Relaxed surfaces of FeCo2B (Pnma)

Miller indices refer to the conventional cell with roughly a = 5.2 Å, b = 6.6 Å, c = 4.4 Å. A slab's termination, or an adsorbate's site, needn't be the most stable one. Unless it was free, the lattice is the bulk crystal's, which may come from another functional.

A (110) slab with O added as an adsorbate (B24Co48Fe24O, net moment 119.5 μB), relaxed in RPBE with the first 48 atoms held:
97
Lattice="-8.922 0 0 -4.461 -8.487 0 0 0 25.5257" pbc="T T F"
B -10.736 -6.933 5.964
B -6.275 -6.933 5.964
Co -5.087 -0.064 5.993
Co -0.626 -0.064 5.993
Fe -6.167 -2.361 6.302
Fe -1.706 -2.361 6.302
Fe -8.285 -6.378 6.407
Fe -3.824 -6.378 6.407
Co -10.528 -4.952 6.367
Co -6.067 -4.952 6.367
Co -8.285 -3.825 6.47
Co -3.824 -3.825 6.47
B -8.457 -1.839 6.562
B -3.996 -1.839 6.562
Co -7.321 -0.144 6.818
Co -2.86 -0.144 6.818
B -9.278 -5.218 7.929
B -4.817 -5.218 7.929
Co -10.445 -6.913 7.962
Co -5.984 -6.913 7.962
Fe -4.985 -0.689 8.286
Fe -0.524 -0.689 8.286
Co -9.644 -3.223 8.361
Co -5.183 -3.223 8.361
Co -7.408 -2.181 8.429
Co -2.947 -2.181 8.429
Fe -7.291 -4.744 8.489
Fe -2.83 -4.744 8.489
Co -8.227 -7.001 8.946
Co -3.766 -7.001 8.946
B -7.024 -0.209 8.853
B -2.563 -0.209 8.853
Co -9.598 -5.244 9.967
Co -5.137 -5.244 9.967
B -6.365 -3.563 10.009
B -1.904 -3.563 10.009
Fe -10.589 -7.502 10.417
Fe -6.128 -7.502 10.417
Co -6.033 -1.576 10.388
Co -1.572 -1.576 10.388
Co -8.258 -0.539 10.524
Co -3.797 -0.539 10.524
Fe -8.366 -3.095 10.561
Fe -3.905 -3.095 10.561
B -8.566 -7.044 10.964
B -4.105 -7.044 10.964
Co -7.37 -5.345 10.996
Co -2.909 -5.345 10.996
Co -10.477 -3.581 12.026
Co -6.018 -3.576 12.028
B -9.286 -1.884 12.077
B -4.813 -1.88 12.058
Co -9.587 -8.385 12.496
Co -5.118 -8.389 12.51
Fe -9.473 -5.825 12.462
Fe -5.023 -5.831 12.46
Co -11.814 -7.352 12.637
Co -7.346 -7.349 12.629
Fe -7.266 -1.429 12.636
Fe -2.784 -1.424 12.601
B -11.475 -5.358 13.012
B -7.024 -5.356 13.011
Co -8.253 -3.672 13.066
Co -3.787 -3.678 13.051
Co -9.603 -1.919 14.116
Co -5.158 -1.916 14.074
B -6.357 -0.219 14.163
B -1.901 -0.232 14.161
Fe -10.559 -4.17 14.533
Fe -6.087 -4.177 14.525
Co -10.439 -6.734 14.588
Co -5.978 -6.749 14.589
Co -3.747 -5.701 14.641
Fe -8.395 -8.22 14.726
Co -8.202 -5.689 14.661
Fe -12.846 -8.247 14.763
Co -2.941 -2.009 15.044
B -8.584 -3.678 15.114
B -4.102 -3.711 15.084
Co -7.377 -2.02 15.131
Co -6.058 -0.265 16.185
Co -1.622 -0.302 16.186
B -4.914 -7.079 16.435
B -9.384 -7.064 16.452
Co -9.571 -5.085 16.541
Co -5.081 -5.103 16.546
Co -7.292 -4.07 16.616
Fe -5.076 -2.542 16.598
Fe -7.213 -6.571 16.712
Fe -11.678 -6.539 16.71
Co -2.868 -3.968 16.657
Fe -9.607 -2.553 16.699
Co -3.857 -0.353 17.022
B -2.748 -2.003 17.057
Co -8.344 -0.258 17.116
B -6.975 -1.999 17.276
O -8.004 -1.897 18.157
